Relaxed structures: I4/mmm Ba2SnO4(001) on Pn-3m Cu2O(110)

3 cells of Ba2SnO4(001) on 2 of Cu2O(110), with [010] along [001]; the film is strained by +2.3% and −3.5% in the plane and +0.7% along its normal. The learned potential PET-MAD placed the film on the substrate, for up to three pairs of terminations. DFT then relaxed up to 6 Å on each side of the interface, with the rest of the substrate held and the rest of the film rigid, and the same atoms of each slab alone.

The interface (18 Ba, 64 Cu, 68 O and 9 Sn atoms), relaxed in r2SCAN+rVV10:
159
Lattice="4.2398 0 0 0 11.9919 0 0 0 56" pbc="T T F"
Cu 1.817 3.002 6.996
Cu 1.817 8.998 6.996
O 0.049 3.002 7.649
O 0.049 8.998 7.649
O 2.245 0.005 7.678
O 2.245 6.001 7.678
Cu 3.363 1.411 7.807
Cu 3.365 4.595 7.811
Cu 3.363 7.407 7.807
Cu 3.365 10.591 7.811
Cu 1.143 0.005 9.125
Cu 1.143 6.001 9.125
Cu 0.923 2.997 9.312
Cu 0.923 8.993 9.312
O 0.05 0.005 10.625
O 0.05 6.001 10.625
Cu 3.24 1.518 10.668
O 2.153 3.004 10.692
Cu 3.244 4.486 10.663
Cu 3.24 7.514 10.668
O 2.153 9 10.692
Cu 3.244 10.482 10.663
Cu 1.06 0 12.147
Cu 1.06 2.998 12.147
Cu 1.06 5.996 12.147
Cu 1.06 8.994 12.147
O 2.12 0 13.646
Cu 3.18 1.499 13.646
O 0 2.998 13.646
Cu 3.18 4.497 13.646
O 2.12 5.996 13.646
Cu 3.18 7.495 13.646
O 0 8.994 13.646
Cu 3.18 10.493 13.646
Cu 1.06 0 15.145
Cu 1.06 2.998 15.145
Cu 1.06 5.996 15.145
Cu 1.06 8.994 15.145
O 0 0 16.644
Cu 3.18 1.499 16.644
O 2.12 2.998 16.644
Cu 3.18 4.497 16.644
O 0 5.996 16.644
Cu 3.18 7.495 16.644
O 2.12 8.994 16.644
Cu 3.18 10.493 16.644
Cu 1.06 0 18.143
Cu 1.06 2.998 18.143
Cu 1.06 5.996 18.143
Cu 1.06 8.994 18.143
O 2.12 0 19.642
Cu 3.18 1.499 19.642
O 0 2.998 19.642
Cu 3.18 4.497 19.642
O 2.12 5.996 19.642
Cu 3.18 7.495 19.642
O 0 8.994 19.642
Cu 3.18 10.493 19.642
Cu 1.06 0 21.141
Cu 1.06 2.998 21.141
Cu 1.06 5.996 21.141
Cu 1.06 8.994 21.141
O 0 0 22.64
Cu 3.18 1.499 22.64
O 2.12 2.998 22.64
Cu 3.18 4.497 22.64
O 0 5.996 22.64
Cu 3.18 7.495 22.64
O 2.12 8.994 22.64
Cu 3.18 10.493 22.64
Cu 1.06 0 24.139
Cu 1.06 2.998 24.139
Cu 1.06 5.996 24.139
Cu 1.06 8.994 24.139
Cu 3.24 1.521 25.489
O 2.296 11.937 25.481
O 4.218 3.07 25.622
Cu 3.131 4.549 25.594
Cu 3.336 10.422 25.553
O 2.082 6.056 25.656
Cu 3.223 7.502 25.666
O 0.147 8.925 25.735
Cu 1.079 0.019 26.85
Cu 0.886 5.982 27.063
Cu 0.827 3.003 27.259
Cu 1.089 8.984 27.348
O 3.975 0.11 28.088
Cu 2.813 1.549 28.256
Cu 3.071 10.505 28.27
Cu 2.689 4.448 28.411
O 3.872 5.907 28.418
Cu 3.048 7.563 28.453
O 1.744 2.922 28.855
O 2.122 9.075 28.885
Cu 0.296 0.306 29.8
Cu 0.37 5.051 29.878
O 0.717 0.488 31.525
Ba 2.609 2.539 31.504
Ba 2.501 10.273 31.509
O 0.661 4.444 31.559
Ba 2.578 6.642 31.654
O 0.477 8.444 31.678
O 0.545 2.486 33.526
Sn 0.537 0.49 33.599
O 2.67 0.497 33.564
Sn 0.537 4.478 33.636
O 2.667 4.495 33.587
O 0.53 10.499 33.631
O 0.521 6.465 33.68
Sn 0.487 8.488 33.69
O 2.614 8.48 33.694
Ba 2.66 2.473 35.551
Ba 2.638 6.468 35.592
Ba 2.641 10.514 35.564
O 0.548 0.528 35.677
O 0.546 4.429 35.7
O 0.495 8.493 35.739
O 2.648 2.487 38.214
O 2.648 6.484 38.214
O 2.648 10.481 38.214
Ba 0.528 0.488 38.331
Ba 0.528 4.486 38.331
Ba 0.528 8.483 38.331
O 2.648 0.488 40.294
O 0.528 2.487 40.294
Sn 2.648 2.487 40.294
O 2.648 4.486 40.294
O 0.528 6.484 40.294
Sn 2.648 6.484 40.294
O 2.648 8.483 40.294
O 0.528 10.482 40.294
Sn 2.648 10.482 40.294
Ba 0.528 0.488 42.257
Ba 0.528 4.486 42.257
Ba 0.528 8.483 42.257
O 2.648 2.487 42.375
O 2.648 6.484 42.375
O 2.648 10.482 42.375
O 0.526 0.492 44.885
O 0.526 4.489 44.885
O 0.526 8.487 44.885
Ba 2.644 2.487 45.004
Ba 2.644 6.485 45.004
Ba 2.644 10.482 45.004
O 0.526 2.489 46.949
O 0.526 6.487 46.949
O 0.526 10.484 46.949
Sn 0.526 0.49 46.964
O 2.645 0.49 46.973
Sn 0.526 4.488 46.964
O 2.645 4.487 46.973
Sn 0.526 8.485 46.964
O 2.645 8.485 46.973
Ba 2.649 2.489 48.923
Ba 2.649 6.487 48.923
Ba 2.649 10.484 48.923
O 0.523 0.491 49.01
O 0.523 4.488 49.01
O 0.523 8.485 49.01

The strained slab of I4/mmm Ba2SnO4(001) alone (18 Ba, 36 O and 9 Sn atoms), relaxed in r2SCAN+rVV10:
63
Lattice="4.2398 0 0 0 11.9919 0 0 0 30.72" pbc="T T F"
O 0.549 0.494 6.638
O 0.549 4.489 6.638
O 0.549 8.486 6.638
Ba 2.668 2.491 6.742
Ba 2.667 6.488 6.741
Ba 2.667 10.486 6.741
Sn 0.548 0.492 8.685
O 2.668 0.492 8.679
O 0.548 2.491 8.702
Sn 0.548 4.489 8.685
O 2.668 4.489 8.679
O 0.549 6.488 8.7
Sn 0.548 8.487 8.684
O 2.668 8.487 8.679
O 0.549 10.485 8.698
Ba 2.668 2.49 10.653
Ba 2.668 6.488 10.653
Ba 2.668 10.485 10.653
O 0.549 0.491 10.764
O 0.549 4.49 10.764
O 0.549 8.487 10.763
O 2.67 2.489 13.28
O 2.67 6.487 13.28
O 2.67 10.484 13.28
Ba 0.55 0.491 13.398
Ba 0.55 4.488 13.398
Ba 0.55 8.486 13.398
O 2.67 0.491 15.361
O 0.55 2.49 15.361
Sn 2.67 2.49 15.361
O 2.67 4.488 15.361
O 0.55 6.487 15.361
Sn 2.67 6.487 15.361
O 2.67 8.486 15.361
O 0.55 10.484 15.361
Sn 2.67 10.484 15.361
Ba 0.55 0.491 17.324
Ba 0.55 4.489 17.324
Ba 0.55 8.486 17.324
O 2.67 2.49 17.441
O 2.67 6.487 17.441
O 2.67 10.484 17.441
O 0.548 0.495 19.951
O 0.548 4.492 19.951
O 0.548 8.49 19.951
Ba 2.666 2.49 20.07
Ba 2.666 6.487 20.07
Ba 2.666 10.485 20.07
Sn 0.548 0.493 22.03
O 2.667 0.493 22.039
O 0.548 2.492 22.016
Sn 0.548 4.49 22.03
O 2.667 4.49 22.039
O 0.548 6.489 22.016
Sn 0.548 8.488 22.03
O 2.667 8.487 22.039
O 0.548 10.487 22.016
Ba 2.67 2.492 23.989
Ba 2.67 6.489 23.989
Ba 2.67 10.487 23.989
O 0.545 0.493 24.077
O 0.545 4.491 24.077
O 0.545 8.488 24.077
